Relaxed structures: P63/mmc NiSb(0001) on I4/m Ga2Te5(100)

4 cells of NiSb(0001) on 1 of Ga2Te5(100), with [1-100] along [001]; the film is strained by +2.4% and +1.2% in the plane and −1.5% along its normal. The learned potential PET-MAD placed the film on the substrate, for up to three pairs of terminations. DFT then relaxed up to 6 Å on each side of the interface, with the rest of the substrate held and the rest of the film rigid, and the same atoms of each slab alone.

The interface (12 Ga, 20 Ni, 20 Sb and 30 Te atoms), relaxed in r2SCAN+rVV10:
82
Lattice="6.8613 0 0 0 8.0161 0 0 0 50.4" pbc="T T F"
Te 6.859 6.47 7.422
Te 3.429 1.285 7.504
Ga 1.668 7.83 8.829
Ga 5.191 7.83 8.83
Te 3.432 3.82 9.107
Te 6.86 1.382 10.216
Te 3.429 6.614 10.427
Te 0 5.334 11.378
Te 3.429 2.45 11.519
Te 0 0 12.866
Ga 1.715 4.008 12.866
Ga 5.146 4.008 12.866
Te 3.431 5.493 14.229
Te 0 2.644 14.351
Te 3.431 1.364 15.389
Te 0 6.531 15.51
Ga 1.715 0 16.874
Ga 5.146 0 16.874
Te 3.431 4.008 16.874
Te 0 1.485 18.237
Te 3.431 6.652 18.359
Te 0 5.372 19.397
Te 3.431 2.523 19.518
Te 0 0 20.882
Ga 1.715 4.008 20.882
Ga 5.146 4.008 20.882
Te 3.431 5.493 22.245
Te 0 2.644 22.367
Te 3.431 1.364 23.405
Te 0 6.531 23.526
Ga 1.715 0 24.89
Ga 5.146 0 24.89
Te 3.431 4.008 24.89
Te 0 1.397 26.284
Te 3.429 6.635 26.383
Te 0.019 5.478 27.312
Te 3.438 2.398 27.552
Ga 1.697 4.04 28.63
Ga 5.136 4.079 28.592
Te 3.478 5.253 30.351
Te 6.848 3.11 30.534
Te 6.751 7.227 30.569
Ni 4.459 3.372 31.849
Ni 0.861 5.195 31.825
Ni 4.529 7.103 31.833
Ni 0.894 1.155 31.869
Sb 2.143 7.231 32.931
Sb 5.434 1.193 33.004
Sb 2.164 3.169 32.959
Sb 5.56 5.221 33.195
Ni 0.923 1.215 34.318
Ni 1.049 5.214 34.306
Ni 4.389 3.202 34.354
Ni 4.376 7.22 34.356
Sb 3.246 1.204 35.532
Sb 6.719 3.212 35.573
Sb 3.272 5.21 35.566
Sb 6.717 7.225 35.564
Ni 0.984 1.207 36.816
Ni 4.414 3.211 36.816
Ni 0.984 5.215 36.816
Ni 4.414 7.219 36.816
Sb 5.551 1.207 38.073
Sb 2.121 3.211 38.073
Sb 5.551 5.215 38.073
Sb 2.121 7.219 38.073
Ni 0.986 1.206 39.296
Ni 4.416 3.21 39.296
Ni 0.986 5.214 39.296
Ni 4.416 7.218 39.296
Sb 3.282 1.209 40.639
Sb 6.713 3.213 40.639
Sb 3.282 5.217 40.639
Sb 6.713 7.221 40.639
Ni 0.984 1.206 41.808
Ni 4.415 3.211 41.808
Ni 0.984 5.215 41.808
Ni 4.415 7.218 41.808
Sb 5.549 1.206 42.981
Sb 2.118 3.209 42.981
Sb 5.549 5.213 42.981
Sb 2.118 7.218 42.981

The slab of I4/m Ga2Te5(100) alone (12 Ga and 30 Te atoms), relaxed in r2SCAN+rVV10:
42
Lattice="6.8613 0 0 0 8.0161 0 0 0 36" pbc="T T F"
Te 6.859 6.47 6.54
Te 3.429 1.285 6.621
Ga 1.668 7.83 7.946
Ga 5.191 7.83 7.948
Te 3.432 3.82 8.225
Te 6.86 1.382 9.333
Te 3.429 6.614 9.545
Te 0 5.334 10.495
Te 3.429 2.45 10.636
Te 0 0 11.983
Ga 1.715 4.008 11.983
Ga 5.146 4.008 11.983
Te 3.431 5.493 13.347
Te 0 2.644 13.468
Te 3.431 1.364 14.506
Te 0 6.531 14.628
Ga 1.715 0 15.991
Ga 5.146 0 15.991
Te 3.431 4.008 15.991
Te 0 1.485 17.355
Te 3.431 6.652 17.476
Te 0 5.372 18.514
Te 3.431 2.523 18.636
Te 0 0 19.999
Ga 1.715 4.008 19.999
Ga 5.146 4.008 19.999
Te 3.431 5.493 21.363
Te 0 2.644 21.484
Te 3.431 1.364 22.523
Te 0 6.531 22.644
Ga 1.715 0 24.007
Ga 5.146 0 24.007
Te 3.431 4.008 24.007
Te 0 1.545 25.369
Te 3.431 6.684 25.502
Te 0.002 5.401 26.457
Te 3.432 2.618 26.662
Te 0.002 0.184 27.776
Ga 1.766 4.181 28.056
Ga 5.098 4.181 28.055
Te 0.001 2.705 29.391
Te 3.432 5.564 29.45

The strained slab of P63/mmc NiSb(0001) alone (20 Ni and 20 Sb atoms), relaxed in r2SCAN+rVV10:
40
Lattice="6.8613 0 0 0 8.0161 0 0 0 24" pbc="T T F"
Ni 1.005 1.192 6.463
Ni 4.436 3.196 6.463
Ni 1.005 5.201 6.463
Ni 4.436 7.205 6.463
Sb 5.561 1.193 7.37
Sb 2.13 3.197 7.37
Sb 5.561 5.201 7.37
Sb 2.13 7.205 7.37
Ni 0.952 1.194 8.874
Ni 4.383 3.198 8.874
Ni 0.952 5.202 8.874
Ni 4.383 7.206 8.874
Sb 3.263 1.194 10.03
Sb 6.693 3.197 10.03
Sb 3.263 5.202 10.03
Sb 6.693 7.206 10.03
Ni 0.977 1.193 11.334
Ni 4.408 3.197 11.334
Ni 0.977 5.201 11.334
Ni 4.408 7.205 11.334
Sb 5.545 1.193 12.591
Sb 2.114 3.197 12.591
Sb 5.545 5.201 12.591
Sb 2.114 7.205 12.591
Ni 0.979 1.192 13.815
Ni 4.41 3.196 13.815
Ni 0.979 5.2 13.815
Ni 4.41 7.204 13.815
Sb 3.275 1.195 15.158
Sb 6.706 3.199 15.158
Sb 3.275 5.203 15.158
Sb 6.706 7.207 15.158
Ni 0.978 1.193 16.326
Ni 4.408 3.197 16.326
Ni 0.978 5.201 16.326
Ni 4.408 7.205 16.326
Sb 5.543 1.192 17.5
Sb 2.112 3.196 17.5
Sb 5.543 5.2 17.5
Sb 2.112 7.204 17.5

The interface (12 Ga, 20 Ni, 20 Sb and 30 Te atoms), relaxed in r2SCAN+rVV10:
82
Lattice="6.8613 0 0 0 8.0161 0 0 0 50.4" pbc="T T F"
Te 3.429 1.285 7.146
Te 6.859 6.47 7.065
Ga 1.668 7.83 8.471
Ga 5.191 7.83 8.473
Te 3.432 3.82 8.75
Te 6.86 1.382 9.858
Te 3.429 6.614 10.07
Te 0 5.334 11.02
Te 3.429 2.45 11.161
Te 0 0 12.508
Ga 1.715 4.008 12.508
Ga 5.146 4.008 12.508
Te 3.431 5.493 13.872
Te 0 2.644 13.993
Te 3.431 1.364 15.031
Te 0 6.531 15.153
Ga 1.715 0 16.516
Ga 5.146 0 16.516
Te 3.431 4.008 16.516
Te 0 1.485 17.88
Te 3.431 6.652 18.001
Te 0 5.372 19.04
Te 3.431 2.523 19.161
Te 0 0 20.524
Ga 1.715 4.008 20.524
Ga 5.146 4.008 20.524
Te 3.431 5.493 21.888
Te 0 2.644 22.009
Te 3.431 1.364 23.048
Te 0 6.531 23.169
Ga 1.715 0 24.532
Ga 5.146 0 24.532
Te 3.431 4.008 24.532
Te 0.002 1.427 25.904
Te 3.433 6.63 26.006
Te 0.003 5.377 27.101
Te 3.437 2.409 27.193
Ga 1.773 3.969 28.473
Ga 5.106 3.961 28.477
Te 6.853 7.385 29.173
Te 3.436 5.703 29.609
Te 0.021 2.493 29.832
Sb 3.379 1.323 32.251
Sb 6.802 7.33 32.282
Sb 3.347 5.314 32.446
Sb 6.81 3.346 32.519
Ni 5.654 1.316 33.499
Ni 2.261 3.299 33.511
Ni 5.659 5.369 33.472
Ni 2.231 7.343 33.467
Sb 1.124 1.289 34.724
Sb 4.518 7.37 34.73
Sb 4.496 3.274 34.789
Sb 1.08 5.364 34.807
Ni 5.668 1.308 36.038
Ni 2.21 3.319 36.029
Ni 5.644 5.319 36.005
Ni 2.251 7.327 36.029
Sb 3.366 1.309 37.26
Sb 6.796 3.313 37.26
Sb 3.366 5.317 37.26
Sb 6.796 7.321 37.26
Ni 5.659 1.309 38.516
Ni 2.229 3.313 38.516
Ni 5.659 5.317 38.516
Ni 2.229 7.321 38.516
Sb 1.095 1.311 39.782
Sb 4.526 3.315 39.782
Sb 1.095 5.319 39.782
Sb 4.526 7.323 39.782
Ni 5.659 1.312 40.978
Ni 2.229 3.316 40.978
Ni 5.659 5.319 40.978
Ni 2.229 7.324 40.978
Sb 3.363 1.305 42.448
Sb 6.794 3.309 42.448
Sb 3.363 5.313 42.448
Sb 6.794 7.317 42.448
Ni 5.663 1.304 43.349
Ni 2.232 3.308 43.349
Ni 5.663 5.312 43.349
Ni 2.232 7.316 43.349

The strained slab of P63/mmc NiSb(0001) alone (20 Ni and 20 Sb atoms), relaxed in r2SCAN+rVV10:
40
Lattice="6.8613 0 0 0 8.0161 0 0 0 24" pbc="T T F"
Sb 3.351 1.314 6.415
Sb 6.782 3.318 6.415
Sb 3.351 5.322 6.415
Sb 6.782 7.326 6.415
Ni 5.663 1.314 7.678
Ni 2.232 3.318 7.678
Ni 5.663 5.322 7.678
Ni 2.232 7.326 7.678
Sb 1.115 1.314 8.805
Sb 4.546 3.318 8.805
Sb 1.115 5.322 8.805
Sb 4.546 7.326 8.805
Ni 5.677 1.314 10.203
Ni 2.246 3.318 10.203
Ni 5.677 5.322 10.203
Ni 2.246 7.326 10.203
Sb 3.375 1.314 11.409
Sb 6.805 3.318 11.409
Sb 3.375 5.322 11.409
Sb 6.805 7.326 11.409
Ni 5.669 1.313 12.665
Ni 2.238 3.317 12.665
Ni 5.669 5.322 12.665
Ni 2.238 7.325 12.665
Sb 1.104 1.316 13.93
Sb 4.535 3.32 13.93
Sb 1.104 5.324 13.93
Sb 4.535 7.328 13.93
Ni 5.669 1.316 15.127
Ni 2.238 3.32 15.127
Ni 5.669 5.324 15.127
Ni 2.238 7.328 15.127
Sb 3.372 1.31 16.596
Sb 6.803 3.314 16.596
Sb 3.372 5.318 16.596
Sb 6.803 7.322 16.596
Ni 5.672 1.309 17.498
Ni 2.241 3.313 17.498
Ni 5.672 5.317 17.498
Ni 2.241 7.321 17.498
